Relaxed structures from a DFT study of C on Si's site next to Ge on Si's site in Si3N4 (P63/m)

They can include metastable forms, forms that only their symmetry keeps from distorting, and reference structures, such as a clean host or a free molecule. Many lattices were held, and may come from another functional. Learned potentials proposed many of the starting structures, and made any amorphous part.

A supercell with the defect (1 C, 1 Ge, 48 N and 34 Si atoms, charge +1, net moment 1 μB), relaxed in r2SCAN:
84
Lattice="3.8027 -6.5865 -5.8122 3.8027 6.5865 -5.8122 7.6055 0 5.8122" pbc="T T T"
N 6.234 -1.951 -9.454
N 6.574 2.185 -9.449
N 9.748 -0.249 -9.255
N 8.627 -1.978 -8.004
Si 5.375 -1.506 -8.009
C 9.411 -0.841 -8.03
Si 7.351 2.721 -7.993
N 9.748 -0.202 -6.84
N 6.21 -1.959 -6.557
Si 9.784 1.578 -6.607
Si 7.779 -2.661 -6.542
Si 5.19 1.157 -6.538
N 6.581 2.198 -6.53
N 11.476 -2.236 -5.24
Ge 9.998 -1.167 -5.213
N 5.173 -4.627 -5.074
Si 3.584 -3.909 -5.087
N 3.808 -2.199 -5.081
N 8.555 -2.241 -5.091
Si 5.39 -1.512 -5.083
Si 13.039 -1.502 -5.115
N 5.214 0.213 -5.083
N 12.783 0.211 -5.1
N 8.98 1.949 -5.114
Si 7.394 2.671 -5.071
N 4.826 4.381 -5.087
N 7.602 4.408 -4.959
Si 6.184 5.411 -4.992
N 10.392 -4.402 -3.656
N 10.011 -0.196 -3.653
Si 9.831 1.516 -3.65
Si 4.007 3.931 -3.658
Si 5.974 -5.038 -3.602
N 7.58 -4.427 -3.631
Si 7.782 -2.7 -3.621
N 6.215 -1.973 -3.627
N 2.408 -0.199 -3.614
Si 5.189 1.157 -3.627
Si 12.778 1.164 -3.638
N 3.818 2.225 -3.599
N 6.594 2.171 -3.624
N 11.409 2.211 -3.642
N 5.152 -4.503 -2.2
Si 11.197 -3.917 -2.193
N 8.612 -2.191 -2.187
N 11.402 -2.2 -2.233
Si 5.388 -1.515 -2.171
Si 10.015 -1.164 -2.202
N 5.202 0.207 -2.18
N 12.821 0.215 -2.185
N 8.996 1.885 -2.188
Si 7.435 2.622 -2.178
N 7.698 4.322 -2.162
Si 9.24 5.085 -2.182
N 3.789 -2.164 -2.135
Si 2.419 -1.128 -2.139
N 3.801 2.217 -0.777
Si 8.989 -5.424 -0.742
N 7.59 -4.404 -0.738
N 10.387 -4.402 -0.734
Si 7.812 -2.673 -0.72
N 6.221 -1.969 -0.714
N 10.019 -0.232 -0.732
Si 5.176 1.158 -0.736
Si 2.206 1.522 -0.715
Si 9.837 1.486 -0.736
N 6.59 2.155 -0.739
N 11.414 2.189 -0.728
Si 11.637 3.898 -0.741
N 10.093 4.659 -0.734
N 2.39 -0.204 -0.642
N 8.635 -2.178 0.722
Si 5.403 -1.5 0.741
Si 10.036 -1.157 0.735
N 5.176 0.217 0.723
N 9.004 1.948 0.721
Si 7.419 2.634 0.698
Si 7.835 -2.664 2.177
N 6.264 -1.938 2.172
Si 5.188 1.158 2.177
Si 9.827 1.522 2.189
N 8.647 -2.178 3.633
N 5.222 0.215 3.625
N 8.978 1.961 3.639

A supercell with the defect (1 C, 1 Ge, 48 N and 34 Si atoms, charge +1, net moment 1 μB), relaxed in HSE06:
84
Lattice="3.8027 -6.5865 -5.8122 3.8027 6.5865 -5.8122 7.6055 0 5.8122" pbc="T T T"
N 6.232 -1.953 -9.455
N 6.574 2.186 -9.45
N 9.746 -0.248 -9.248
N 8.626 -1.968 -8.003
Si 5.373 -1.507 -8.009
C 9.404 -0.834 -8.028
Si 7.349 2.724 -7.994
N 9.746 -0.205 -6.839
N 6.208 -1.959 -6.558
Si 9.783 1.578 -6.606
Si 7.778 -2.659 -6.542
Si 5.19 1.156 -6.537
N 6.581 2.199 -6.531
N 11.471 -2.232 -5.245
Ge 9.996 -1.168 -5.215
N 5.173 -4.625 -5.073
Si 3.584 -3.908 -5.088
N 3.808 -2.198 -5.081
N 8.554 -2.236 -5.092
Si 5.389 -1.513 -5.083
Si 13.036 -1.506 -5.116
N 5.213 0.212 -5.081
N 12.787 0.21 -5.099
N 8.981 1.949 -5.114
Si 7.394 2.674 -5.072
N 4.825 4.384 -5.085
N 7.601 4.409 -4.955
Si 6.184 5.413 -4.99
N 10.392 -4.4 -3.658
N 10.012 -0.198 -3.66
Si 9.832 1.515 -3.651
Si 4.006 3.933 -3.656
Si 5.973 -5.038 -3.6
N 7.58 -4.43 -3.631
Si 7.782 -2.702 -3.621
N 6.214 -1.975 -3.628
N 2.407 -0.197 -3.614
Si 5.189 1.157 -3.626
Si 12.779 1.162 -3.638
N 3.82 2.227 -3.596
N 6.595 2.17 -3.625
N 11.41 2.209 -3.643
N 5.15 -4.504 -2.199
Si 11.197 -3.915 -2.194
N 8.611 -2.191 -2.188
N 11.4 -2.199 -2.234
Si 5.388 -1.517 -2.172
Si 10.015 -1.162 -2.205
N 5.204 0.206 -2.179
N 12.822 0.215 -2.185
N 8.999 1.883 -2.189
Si 7.437 2.615 -2.18
N 7.7 4.319 -2.164
Si 9.247 5.083 -2.183
N 3.789 -2.163 -2.135
Si 2.419 -1.126 -2.138
N 3.802 2.218 -0.778
Si 8.991 -5.426 -0.741
N 7.59 -4.407 -0.739
N 10.387 -4.401 -0.734
Si 7.813 -2.676 -0.721
N 6.221 -1.972 -0.715
N 10.018 -0.232 -0.734
Si 5.176 1.158 -0.735
Si 2.207 1.524 -0.714
Si 9.838 1.487 -0.735
N 6.591 2.156 -0.74
N 11.416 2.189 -0.727
Si 11.639 3.897 -0.74
N 10.092 4.652 -0.733
N 2.389 -0.203 -0.641
N 8.636 -2.179 0.722
Si 5.402 -1.503 0.74
Si 10.036 -1.156 0.734
N 5.179 0.216 0.724
N 9.005 1.951 0.722
Si 7.42 2.639 0.697
Si 7.837 -2.666 2.177
N 6.264 -1.943 2.171
Si 5.191 1.157 2.177
Si 9.828 1.525 2.19
N 8.647 -2.177 3.635
N 5.227 0.214 3.625
N 8.978 1.963 3.64

A supercell with the defect (1 C, 1 Ge, 48 N and 34 Si atoms, charge +1, net moment 1 μB), relaxed in PBEsol:
84
Lattice="3.8027 -6.5865 -5.8122 3.8027 6.5865 -5.8122 7.6055 0 5.8122" pbc="T T T"
N 6.245 -1.962 -9.454
N 6.56 2.182 -9.449
N 9.763 -0.244 -9.25
N 8.647 -1.978 -8.003
Si 5.383 -1.519 -8.01
C 9.45 -0.85 -8.027
Si 7.334 2.721 -7.993
N 9.761 -0.195 -6.839
N 6.221 -1.97 -6.558
Si 9.78 1.586 -6.607
Si 7.802 -2.662 -6.548
Si 5.178 1.145 -6.538
N 6.566 2.195 -6.53
N 11.471 -2.232 -5.25
Ge 10.005 -1.145 -5.216
N 5.164 -4.622 -5.073
Si 3.571 -3.909 -5.087
N 3.81 -2.198 -5.083
N 8.577 -2.239 -5.092
Si 5.4 -1.527 -5.084
Si 13.049 -1.515 -5.116
N 5.21 0.199 -5.083
N 12.776 0.198 -5.099
N 8.969 1.955 -5.117
Si 7.377 2.67 -5.071
N 4.84 4.387 -5.088
N 7.603 4.406 -4.954
Si 6.195 5.428 -4.988
N 10.378 -4.402 -3.657
N 10.014 -0.181 -3.656
Si 4.028 3.929 -3.653
Si 5.971 -5.034 -3.602
N 7.582 -4.431 -3.634
Si 7.8 -2.706 -3.623
N 6.226 -1.986 -3.629
N 2.415 -0.185 -3.614
Si 5.179 1.144 -3.626
Si 12.766 1.152 -3.639
Si 9.821 1.537 -3.65
N 3.818 2.224 -3.598
N 6.576 2.174 -3.622
N 11.407 2.214 -3.642
N 5.143 -4.497 -2.201
Si 11.183 -3.915 -2.193
N 8.627 -2.19 -2.187
N 11.401 -2.198 -2.243
Si 5.397 -1.533 -2.172
Si 10.023 -1.149 -2.205
N 5.198 0.19 -2.181
N 12.816 0.203 -2.185
N 8.981 1.909 -2.189
Si 7.414 2.651 -2.178
N 7.659 4.351 -2.151
Si 9.221 5.065 -2.18
N 3.791 -2.166 -2.13
Si 2.431 -1.113 -2.136
N 3.802 2.216 -0.781
Si 8.982 -5.438 -0.743
N 7.591 -4.406 -0.736
N 10.374 -4.403 -0.733
Si 7.829 -2.678 -0.719
N 6.231 -1.984 -0.713
N 10.022 -0.216 -0.735
Si 5.166 1.144 -0.737
Si 2.202 1.537 -0.715
Si 9.827 1.506 -0.738
N 6.572 2.155 -0.741
N 11.413 2.191 -0.728
Si 11.652 3.899 -0.742
N 10.099 4.647 -0.737
N 2.399 -0.191 -0.639
N 8.648 -2.173 0.723
Si 5.411 -1.517 0.743
Si 10.045 -1.142 0.735
N 5.172 0.201 0.723
N 8.993 1.962 0.722
Si 7.4 2.636 0.696
Si 7.848 -2.663 2.18
N 6.266 -1.953 2.178
Si 5.182 1.144 2.177
Si 9.822 1.539 2.189
N 8.664 -2.173 3.634
N 5.221 0.203 3.625
N 8.969 1.971 3.639

A supercell with the defect (1 C, 1 Ge, 48 N and 34 Si atoms, charge +1, net moment 1 μB), relaxed in RPBE:
84
Lattice="3.8027 -6.5865 -5.8122 3.8027 6.5865 -5.8122 7.6055 0 5.8122" pbc="T T T"
N 6.245 -1.958 -9.454
N 6.565 2.178 -9.45
N 9.754 -0.241 -9.257
N 8.642 -1.981 -8.004
Si 5.382 -1.517 -8.01
C 9.432 -0.842 -8.03
Si 7.336 2.722 -7.993
N 9.751 -0.19 -6.84
N 6.22 -1.967 -6.558
Si 9.779 1.589 -6.607
Si 7.797 -2.663 -6.547
Si 5.182 1.146 -6.538
N 6.571 2.193 -6.53
N 11.477 -2.236 -5.249
Ge 10.005 -1.147 -5.215
N 5.163 -4.624 -5.075
Si 3.573 -3.91 -5.087
N 3.81 -2.199 -5.082
N 8.571 -2.24 -5.091
Si 5.399 -1.524 -5.084
Si 13.051 -1.513 -5.116
N 5.216 0.201 -5.083
N 12.778 0.2 -5.099
N 8.969 1.952 -5.115
Si 7.38 2.671 -5.07
N 4.838 4.385 -5.088
N 7.603 4.407 -4.953
Si 6.192 5.426 -4.99
N 10.381 -4.405 -3.656
N 10.01 -0.181 -3.651
Si 4.024 3.927 -3.655
Si 5.97 -5.032 -3.603
N 7.581 -4.431 -3.634
Si 7.797 -2.705 -3.622
N 6.226 -1.98 -3.628
N 2.41 -0.188 -3.613
Si 5.183 1.145 -3.626
Si 12.769 1.154 -3.638
Si 9.821 1.534 -3.648
N 3.818 2.222 -3.599
N 6.581 2.171 -3.621
N 11.407 2.214 -3.641
N 5.145 -4.492 -2.202
Si 11.185 -3.917 -2.194
N 8.623 -2.188 -2.187
N 11.401 -2.199 -2.242
Si 5.397 -1.53 -2.171
Si 10.021 -1.151 -2.203
N 5.204 0.192 -2.181
N 12.822 0.205 -2.185
N 8.982 1.902 -2.187
Si 7.418 2.645 -2.177
N 7.665 4.348 -2.153
Si 9.227 5.068 -2.18
N 3.79 -2.164 -2.13
Si 2.427 -1.115 -2.137
N 3.801 2.214 -0.781
Si 8.984 -5.437 -0.743
N 7.591 -4.406 -0.736
N 10.378 -4.406 -0.734
Si 7.826 -2.676 -0.72
N 6.231 -1.979 -0.713
N 10.02 -0.22 -0.733
Si 5.169 1.145 -0.738
Si 2.201 1.533 -0.716
Si 9.828 1.5 -0.737
N 6.576 2.152 -0.74
N 11.413 2.19 -0.728
Si 11.651 3.898 -0.742
N 10.103 4.655 -0.737
N 2.393 -0.193 -0.64
N 8.644 -2.17 0.723
Si 5.411 -1.513 0.742
Si 10.043 -1.145 0.736
N 5.174 0.204 0.723
N 8.993 1.954 0.722
Si 7.404 2.633 0.696
Si 7.846 -2.662 2.179
N 6.269 -1.946 2.177
Si 5.184 1.145 2.177
Si 9.822 1.534 2.189
N 8.66 -2.172 3.633
N 5.221 0.204 3.625
N 8.968 1.965 3.639
